Relaxed surfaces of Lu2ScBa3Li3O9 (C2221)

Miller indices refer to the conventional cell with roughly a = 10.1 Å, b = 11.3 Å, c = 8.4 Å. A slab's termination, or an adsorbate's site, needn't be the most stable one. Unless it was free, the lattice is the bulk crystal's, which may come from another functional.

A (010) slab (12 Ba, 12 Li, 8 Lu, 36 O and 4 Sc atoms), relaxed in r2SCAN+rVV10:
72
Lattice="8.3765 0 0 0 10.1818 0 0 0 27.0024" pbc="T T F"
Ba 6.282 0 8.292
Ba 6.26 3.379 8.273
Ba 6.305 6.803 8.273
O 0.215 3.376 9.231
O 3.974 6.805 9.231
O 4.003 0.055 9.296
O 3.99 3.323 9.28
O 0.199 6.859 9.28
O 0.185 10.127 9.296
Li 2.113 3.218 9.462
Li 2.075 6.964 9.462
Li 2.094 0 9.616
O 6.258 1.693 10.11
O 6.282 5.091 10.063
O 6.307 8.489 10.11
Lu 0.05 1.68 10.674
Sc 4.162 1.691 10.662
Lu 0.073 5.106 10.653
Lu 4.116 5.076 10.653
Sc 0.026 8.491 10.662
Lu 4.138 8.502 10.674
O 2.156 1.676 11.03
O 2.032 8.505 11.03
Li 6.282 0 11.183
Li 6.271 3.379 11.169
O 2.094 5.091 11.22
Li 6.293 6.803 11.169
O 4.66 3.346 12.042
O 7.905 6.836 12.042
O 4.654 0.044 12.056
O 7.888 3.393 12.06
O 4.677 6.788 12.06
O 7.911 10.138 12.056
Ba 2.094 0 13.26
Ba 2.096 3.382 13.277
Ba 2.093 6.8 13.277
Ba 6.284 1.709 13.726
Ba 6.282 5.091 13.742
Ba 6.281 8.473 13.726
O 3.699 1.697 14.942
O 0.465 5.047 14.946
O 3.723 5.135 14.946
O 0.489 8.484 14.942
O 0.471 1.745 14.96
O 3.717 8.437 14.96
O 6.282 0 15.783
Li 2.083 1.712 15.834
Li 2.094 5.091 15.82
Li 2.105 8.47 15.834
O 6.345 3.414 15.972
O 6.22 6.767 15.972
Lu 8.304 0.015 16.349
Lu 4.239 3.411 16.328
Sc 8.35 3.4 16.34
Sc 4.215 6.781 16.34
Lu 8.326 6.771 16.328
Lu 4.261 10.167 16.349
O 2.094 0 16.939
O 2.07 3.398 16.892
O 2.119 6.784 16.892
Li 6.282 5.091 17.386
Li 6.302 1.873 17.541
Li 6.263 8.308 17.541
O 8.178 1.768 17.723
O 8.191 5.036 17.707
O 4.373 5.146 17.707
O 4.387 8.414 17.723
O 4.403 1.715 17.771
O 8.162 8.467 17.771
Ba 2.072 1.712 18.729
Ba 2.094 5.091 18.711
Ba 2.117 8.47 18.729

A (010) slab (18 Ba, 18 Li, 12 Lu, 54 O and 6 Sc atoms), relaxed in r2SCAN+rVV10 with the first 42 atoms held:
108
Lattice="8.3765 0 0 0 10.1818 0 0 0 32.7255" pbc="T T F"
Ba 2.094 0 13.348
Ba 2.065 3.388 13.379
Ba 2.123 6.794 13.379
Ba 6.253 1.703 13.623
Ba 6.312 8.479 13.623
Ba 6.282 5.091 13.654
O 3.679 1.703 14.986
O 0.482 1.756 15.013
O 0.48 5.041 15.01
O 3.709 5.141 15.01
O 3.706 8.425 15.013
O 0.51 8.479 14.986
O 6.282 0 15.757
O 6.325 3.404 15.79
O 6.24 6.778 15.79
Li 2.078 1.722 15.982
Li 2.094 5.091 15.973
Li 2.11 8.46 15.982
Lu 0 0.018 16.363
Sc 0 3.396 16.363
Lu 4.188 3.413 16.363
Lu 0 6.769 16.363
Sc 4.188 6.786 16.363
Lu 4.188 10.164 16.363
Li 6.299 1.722 16.743
Li 6.266 8.46 16.743
Li 6.282 5.091 16.753
O 2.052 3.404 16.936
O 2.137 6.778 16.936
O 2.094 0 16.969
O 4.698 1.703 17.74
O 7.894 1.756 17.712
O 7.897 5.041 17.715
O 4.668 5.141 17.715
O 4.67 8.425 17.712
O 7.867 8.479 17.74
Ba 2.123 1.703 19.102
Ba 2.094 5.091 19.071
Ba 2.065 8.479 19.102
Ba 6.312 3.388 19.346
Ba 6.253 6.794 19.346
Ba 6.282 0 19.377
Ba 6.282 0 8.29
Ba 6.262 3.383 8.28
Ba 6.303 6.799 8.28
O 0.225 3.381 9.232
O 3.964 6.801 9.232
O 4.003 0.054 9.295
O 3.98 3.327 9.276
O 0.208 6.855 9.276
O 0.186 10.128 9.295
Li 2.112 3.181 9.424
Li 2.076 7.001 9.424
Li 2.094 0 9.646
O 6.259 1.696 10.109
O 6.282 5.091 10.077
O 6.306 8.486 10.109
Lu 0.062 1.681 10.679
Sc 4.149 1.693 10.665
Lu 0.1 5.109 10.661
Lu 4.089 5.073 10.661
Sc 0.04 8.489 10.665
Lu 4.127 8.501 10.679
O 2.157 1.666 11.038
O 2.032 8.516 11.038
Li 6.282 0 11.147
Li 6.273 3.389 11.142
Li 6.291 6.793 11.142
O 2.094 5.091 11.3
O 4.663 3.339 12.032
O 7.902 6.843 12.032
O 4.658 0.043 12.052
O 7.886 3.39 12.056
O 4.679 6.792 12.056
O 7.907 10.139 12.052
O 3.719 0.043 20.673
O 3.714 3.339 20.693
O 0.49 3.39 20.67
O 0.474 6.843 20.693
O 3.698 6.792 20.67
O 0.47 10.139 20.673
O 6.282 5.091 21.426
Li 2.094 0 21.578
Li 2.103 3.389 21.583
Li 2.085 6.793 21.583
O 6.22 1.666 21.688
O 6.345 8.516 21.688
Lu 8.315 1.681 22.047
Lu 4.25 8.501 22.047
Sc 4.228 1.693 22.061
Lu 4.288 5.073 22.065
Lu 8.277 5.109 22.065
Sc 8.337 8.489 22.061
O 2.118 1.696 22.616
O 2.094 5.091 22.648
O 2.071 8.486 22.616
Li 6.282 0 23.079
Li 6.264 3.181 23.301
Li 6.3 7.001 23.301
O 4.374 0.054 23.43
O 4.396 3.327 23.45
O 8.169 6.855 23.45
O 8.191 10.128 23.43
O 8.152 3.381 23.494
O 4.413 6.801 23.494
Ba 2.094 0 24.436
Ba 2.115 3.383 24.446
Ba 2.074 6.799 24.446
